Relaxed structures: Fm-3m VN(100) on Pm-3m TaIr3(100)

9 cells of VN(100) on 5 of TaIr3(100), with [01-1] along [012]; the film is strained by −0.1% and −0.1% in the plane and +0.3% along its normal. The learned potential PET-MAD placed the film on the substrate, for up to three pairs of terminations. DFT then relaxed up to 6 Å on each side of the interface, with the rest of the substrate held and the rest of the film rigid, and the same atoms of each slab alone.

The interface (45 Ir, 54 N, 15 Ta and 54 V atoms), relaxed in r2SCAN+rVV10:
168
Lattice="3.886 7.772 0 -7.772 3.886 0 0 0 35.84" pbc="T T F"
Ir -3.883 1.944 6.861
Ir 0.003 1.944 6.861
Ir -5.825 3.883 6.861
Ir -1.939 3.883 6.861
Ir -3.883 5.83 6.861
Ir 0.003 5.83 6.861
Ir -5.825 7.769 6.861
Ir -1.939 7.769 6.861
Ir 1.947 7.769 6.861
Ir -3.883 9.716 6.861
Ta -7.771 3.886 8.648
Ta -3.885 3.887 8.648
Ta 0.002 3.887 8.648
Ta -3.885 7.772 8.648
Ta 0.001 7.773 8.648
Ir -1.944 1.941 8.69
Ir -5.83 5.827 8.69
Ir -1.944 5.827 8.69
Ir 1.942 5.827 8.69
Ir -1.944 9.713 8.69
Ir 0 1.941 10.661
Ir -5.829 3.886 10.662
Ir -1.943 3.886 10.662
Ir 1.943 3.886 10.662
Ir -3.886 5.827 10.661
Ir 0 5.827 10.661
Ir -1.943 7.772 10.662
Ir 1.943 7.772 10.662
Ir -3.886 9.713 10.661
Ir 0 9.713 10.661
Ir -1.937 1.96 12.591
Ta -7.766 3.892 12.562
Ta -3.886 3.884 12.566
Ta -0.004 3.888 12.564
Ir -5.825 5.815 12.597
Ir -1.96 5.835 12.599
Ir 1.935 5.825 12.61
Ta -3.884 7.763 12.564
Ta -0.008 7.77 12.562
Ir -1.929 9.712 12.595
Ir -5.856 7.7 14.55
Ir 1.96 7.818 14.502
Ir -3.836 9.688 14.523
Ir -3.855 1.937 14.552
Ir 0.028 1.935 14.551
Ir -5.814 3.865 14.575
Ir -1.927 3.919 14.559
Ir -3.903 5.827 14.586
Ir -0.079 5.863 14.553
Ir -1.948 7.777 14.565
Ir 1.908 5.837 16.191
Ir -1.864 1.944 16.42
Ta -3.844 3.865 16.445
Ta -4.053 7.784 16.449
Ta -3.883 11.481 16.436
Ta -0.05 4.017 16.538
Ir -1.911 9.68 16.499
Ir -5.864 5.745 16.579
Ir -1.987 5.907 16.559
Ta 0.155 7.88 16.557
N -1.05 2.786 18.32
V 2.112 5.939 18.422
N -1.034 8.937 18.374
N -3.768 3.864 18.529
N -3.838 10.726 18.521
N -6.303 5.35 18.62
N -2.36 6.5 18.598
N -4.753 7.92 18.597
V -5.786 3.518 18.687
V -4.199 5.875 18.701
N 1.312 7.762 18.699
V -0.803 0.917 18.826
V -2.975 1.979 18.755
V 1.166 3.36 18.848
V -1.846 4.531 18.833
N 0.231 5.104 18.762
V -3.042 8.883 18.784
V -0.534 6.895 18.896
V -1.046 9.141 20.52
V -3.649 3.996 20.581
V -3.637 10.44 20.558
V -1.143 2.699 20.716
N -5.599 3.333 20.684
N -4.346 5.899 20.715
N 2.184 5.932 20.698
V -4.905 7.914 20.688
V 1.479 7.881 20.733
N -2.966 8.498 20.728
N -0.443 0.74 20.77
N -3.048 2.051 20.755
N 0.869 3.279 20.79
N -1.698 4.625 20.796
V -2.416 6.499 20.805
N -0.446 7.203 20.818
V -6.313 5.225 20.876
V 0.347 5.19 20.855
N -3.733 3.895 22.723
N -4.877 7.813 22.745
N -1.134 9.261 22.695
N -3.751 10.43 22.71
V -0.312 0.685 22.794
V -3.106 1.874 22.807
N -1.099 2.673 22.779
V -5.767 3.413 22.785
V 0.936 3.504 22.815
V -1.93 4.706 22.806
N 0.088 5.33 22.82
N -6.207 5.38 22.811
V 2.053 5.738 22.753
V -4.133 5.856 22.792
N -2.314 6.682 22.775
V -0.377 7.42 22.848
N 1.595 7.798 22.791
V -2.972 8.658 22.834
N -0.433 0.735 24.795
N -3.024 2.03 24.795
V -1.081 2.678 24.795
N -5.614 3.325 24.795
N 0.862 3.325 24.795
V -3.671 3.973 24.795
N -1.728 4.621 24.795
V -6.262 5.268 24.795
V 0.215 5.268 24.795
N -4.319 5.916 24.795
N 2.158 5.916 24.795
V -2.376 6.564 24.795
N -0.433 7.211 24.795
V -4.967 7.859 24.795
V 1.51 7.859 24.795
N -3.024 8.507 24.795
V -1.081 9.154 24.795
V -3.671 10.45 24.795
N -1.073 2.677 26.83
N -3.664 3.973 26.83
N -6.254 5.268 26.83
N 0.222 5.268 26.83
N -2.368 6.563 26.83
N -4.959 7.859 26.83
N 1.518 7.859 26.83
N -1.073 9.154 26.83
N -3.664 10.449 26.83
V -0.426 0.735 26.941
V -3.017 2.03 26.941
V -5.608 3.326 26.941
V 0.869 3.326 26.941
V -1.722 4.621 26.941
V -4.312 5.916 26.941
V 2.164 5.916 26.941
V -0.426 7.212 26.941
V -3.017 8.507 26.941
V -1.085 2.676 28.744
V -3.676 3.971 28.744
V -6.266 5.266 28.744
V 0.21 5.266 28.744
V -2.38 6.562 28.744
V -4.971 7.857 28.744
V 1.506 7.857 28.744
V -1.085 9.152 28.744
V -3.676 10.448 28.744
N -0.432 0.733 28.993
N -3.022 2.029 28.993
N -5.613 3.324 28.993
N 0.864 3.324 28.993
N -1.727 4.619 28.993
N -4.318 5.915 28.993
N 2.159 5.915 28.993
N -0.432 7.21 28.993
N -3.022 8.505 28.993

The strained slab of Fm-3m VN(100) alone (54 N and 54 V atoms), relaxed in r2SCAN+rVV10:
108
Lattice="3.886 7.772 0 -7.772 3.886 0 0 0 24" pbc="T T F"
N -1.233 2.643 6.744
N -6.39 5.278 6.736
N 1.417 7.816 6.749
N -3.772 10.449 6.748
N 0.093 5.252 6.838
N -5.081 7.853 6.844
N -1.192 9.143 6.823
N -3.786 3.964 6.859
N -2.502 6.547 6.894
V -0.52 0.73 6.993
V -3.158 1.937 7.048
V 2.075 5.888 7.047
V 0.682 3.315 7.053
V -5.722 3.36 7.051
V -1.845 4.566 7.076
V -4.497 5.928 7.073
V -0.523 7.185 7.077
V -3.097 8.54 7.072
V -1.19 2.681 8.845
V -6.367 5.239 8.848
V 1.376 7.861 8.845
V -3.81 10.417 8.847
N -0.55 0.722 8.902
N -3.139 2.027 8.961
N -5.742 3.299 8.963
N 0.755 3.304 8.965
V -3.82 3.991 8.972
N -1.861 4.607 8.99
V 0.068 5.226 8.964
N -4.44 5.917 8.986
N 2.025 5.907 8.96
V -2.494 6.55 8.996
N -0.551 7.184 8.991
V -5.055 7.872 8.962
N -3.127 8.493 8.986
V -1.177 9.115 8.954
N -1.27 2.59 10.96
N -3.681 3.893 11.014
N -6.45 5.327 10.96
N 0.164 5.359 11.009
N -2.493 6.55 11.043
N -5.148 7.743 11.01
N 1.464 7.769 10.959
N -1.298 9.206 11.005
N -3.711 10.505 10.959
V -0.549 0.712 11.079
V -3.218 1.829 11.074
V 0.559 3.394 11.067
V -5.646 3.497 11.066
V -1.662 4.529 11.056
V -4.511 5.723 11.052
V 2.228 5.824 11.073
V -0.472 7.379 11.055
V -3.318 8.57 11.053
N -0.552 0.72 13.03
N -3.143 2.015 13.03
V -1.2 2.663 13.03
N -5.734 3.31 13.03
N 0.743 3.31 13.03
V -3.791 3.958 13.03
N -1.848 4.606 13.03
V -6.381 5.253 13.03
V 0.095 5.253 13.03
N -4.438 5.901 13.03
N 2.038 5.901 13.03
V -2.495 6.549 13.03
N -0.552 7.196 13.03
V -5.086 7.844 13.03
V 1.391 7.844 13.03
N -3.143 8.492 13.03
V -1.2 9.139 13.03
V -3.791 10.435 13.03
N -1.192 2.663 15.064
N -3.783 3.958 15.064
N -6.373 5.253 15.064
N 0.103 5.253 15.064
N -2.487 6.549 15.064
N -5.078 7.844 15.064
N 1.398 7.844 15.064
N -1.192 9.139 15.064
N -3.783 10.435 15.064
V -0.545 0.72 15.175
V -3.136 2.016 15.175
V -5.727 3.311 15.175
V 0.75 3.311 15.175
V -1.841 4.606 15.175
V -4.431 5.902 15.175
V 2.045 5.902 15.175
V -0.545 7.197 15.175
V -3.136 8.492 15.175
V -1.204 2.661 16.978
V -3.795 3.956 16.978
V -6.386 5.252 16.978
V 0.091 5.252 16.978
V -2.5 6.547 16.978
V -5.09 7.842 16.978
V 1.386 7.842 16.978
V -1.204 9.138 16.978
V -3.795 10.433 16.978
N -0.551 0.719 17.227
N -3.142 2.014 17.227
N -5.732 3.309 17.227
N 0.744 3.309 17.227
N -1.846 4.605 17.227
N -4.437 5.9 17.227
N 2.04 5.9 17.227
N -0.551 7.195 17.227
N -3.142 8.491 17.227

The interface (45 Ir, 54 N, 15 Ta and 54 V atoms), relaxed in r2SCAN+rVV10:
168
Lattice="3.886 7.772 0 -7.772 3.886 0 0 0 35.84" pbc="T T F"
Ir -1.941 1.939 6.833
Ta -7.767 3.884 6.838
Ta -3.881 3.884 6.838
Ta 0.005 3.884 6.838
Ir -5.827 5.825 6.833
Ir -1.941 5.825 6.833
Ir 1.945 5.825 6.833
Ta -3.881 7.77 6.838
Ta 0.005 7.77 6.838
Ir -1.941 9.711 6.833
Ir 0.002 1.939 8.716
Ir -5.827 3.885 8.716
Ir -1.941 3.885 8.716
Ir -3.884 5.825 8.716
Ir 0.002 5.825 8.716
Ir -5.827 7.771 8.716
Ir -1.941 7.771 8.716
Ir 1.945 7.771 8.716
Ir -3.884 9.711 8.716
Ir 0.002 9.711 8.716
Ta 0.001 -0.001 10.723
Ir -1.944 1.942 10.677
Ta -3.885 3.885 10.723
Ta 0.001 3.885 10.723
Ir -5.83 5.828 10.677
Ir -1.944 5.828 10.677
Ir 1.942 5.828 10.677
Ta -3.885 7.771 10.723
Ta 0 7.771 10.723
Ir -1.944 9.714 10.677
Ir -3.895 1.948 12.608
Ir 0 1.942 12.628
Ir -5.828 3.883 12.605
Ir -1.936 3.891 12.617
Ir -3.879 5.831 12.614
Ir 0 5.837 12.61
Ir -5.824 7.768 12.618
Ir -1.945 7.773 12.607
Ir 1.938 7.767 12.62
Ir -3.881 9.705 12.603
Ir -2.008 1.944 14.559
Ta -3.905 3.88 14.616
Ta 0.017 3.939 14.604
Ir -5.771 5.835 14.559
Ir 1.968 5.803 14.564
Ir -1.931 5.873 14.574
Ta -0.009 7.783 14.629
Ir -1.964 9.686 14.588
Ta -3.89 11.602 14.594
Ta -3.897 7.771 14.688
Ir -0.003 1.944 16.299
Ir -5.846 3.887 16.413
Ir -1.955 3.896 16.391
Ir 1.977 7.772 16.385
Ir -3.904 1.998 16.535
Ir -3.852 5.78 16.534
Ir -0.007 5.837 16.459
Ir -5.838 7.725 16.545
Ir -1.923 7.779 16.561
Ir -3.912 9.711 16.592
V -0.009 2.245 18.517
V -1.514 5.957 18.485
V -3.844 7.507 18.545
V -2.245 9.787 18.535
N -4.322 2.694 18.638
N -3.311 5.394 18.612
N 0.749 6.661 18.609
N -5.841 6.876 18.605
N -1.79 7.921 18.639
N -4.303 9.447 18.67
V -2.513 3.302 18.801
N -6.997 4.225 18.787
V -5.239 5.069 18.799
V 2.858 7.448 18.79
V 0.335 8.516 18.815
N -1.781 1.531 18.936
N -0.598 4.148 18.908
V 1.17 4.845 18.863
N -3.829 7.434 20.596
N -2.403 9.934 20.62
N -5.042 4.765 20.737
N -1.232 6.07 20.666
N 0.109 2.193 20.807
N -2.504 3.556 20.784
V -6.983 4.055 20.806
N 1.455 4.801 20.797
V -5.776 6.74 20.771
V 0.692 6.667 20.756
N 2.681 7.373 20.788
N 0.1 8.616 20.774
V -1.893 1.628 20.911
V -4.361 2.771 20.88
V -0.467 4.14 20.893
V -3.157 5.576 20.893
V -1.914 7.945 20.907
V -4.295 9.428 20.904
V -3.649 7.285 22.679
V -2.672 10.034 22.734
V 0.191 2.384 22.844
N -4.569 2.833 22.834
V -2.615 3.308 22.785
N -7.019 4.231 22.826
V -5.082 4.807 22.802
N -3.122 5.338 22.844
V -1.289 6.161 22.779
N -5.628 6.725 22.788
N 0.741 6.721 22.819
V 2.837 7.256 22.828
N -1.801 8.12 22.85
V 0.194 8.8 22.822
N -4.49 9.177 22.844
N -1.728 1.493 22.888
N -0.687 4.187 22.874
V 1.283 4.649 22.852
V -1.847 1.545 24.839
N 0.096 2.193 24.839
V -4.438 2.841 24.839
N -2.495 3.488 24.839
V -7.028 4.136 24.839
V -0.552 4.136 24.839
N -5.085 4.784 24.839
N 1.391 4.784 24.839
V -3.142 5.431 24.839
N -1.199 6.079 24.839
V -5.733 6.727 24.839
V 0.744 6.727 24.839
N -3.79 7.374 24.839
N 2.687 7.374 24.839
V -1.847 8.022 24.839
N 0.096 8.67 24.839
V -4.438 9.317 24.839
N -2.495 9.965 24.839
N -1.839 1.545 26.874
N -4.43 2.841 26.874
N -7.02 4.136 26.874
N -0.544 4.136 26.874
N -3.135 5.431 26.874
N -5.725 6.727 26.874
N 0.752 6.727 26.874
N -1.839 8.022 26.874
N -4.43 9.317 26.874
V 0.103 2.194 26.985
V -2.488 3.489 26.985
V -5.079 4.784 26.985
V 1.398 4.784 26.985
V -1.192 6.08 26.985
V -3.783 7.375 26.985
V 2.694 7.375 26.985
V 0.103 8.67 26.985
V -2.488 9.966 26.985
V -1.851 1.544 28.788
V -4.442 2.839 28.788
V -7.033 4.134 28.788
V -0.556 4.134 28.788
V -3.147 5.43 28.788
V -5.737 6.725 28.788
V 0.739 6.725 28.788
V -1.851 8.02 28.788
V -4.442 9.316 28.788
N 0.097 2.192 29.037
N -2.493 3.487 29.037
N -5.084 4.783 29.037
N 1.393 4.783 29.037
N -1.198 6.078 29.037
N -3.789 7.373 29.037
N 2.688 7.373 29.037
N 0.097 8.669 29.037
N -2.493 9.964 29.037
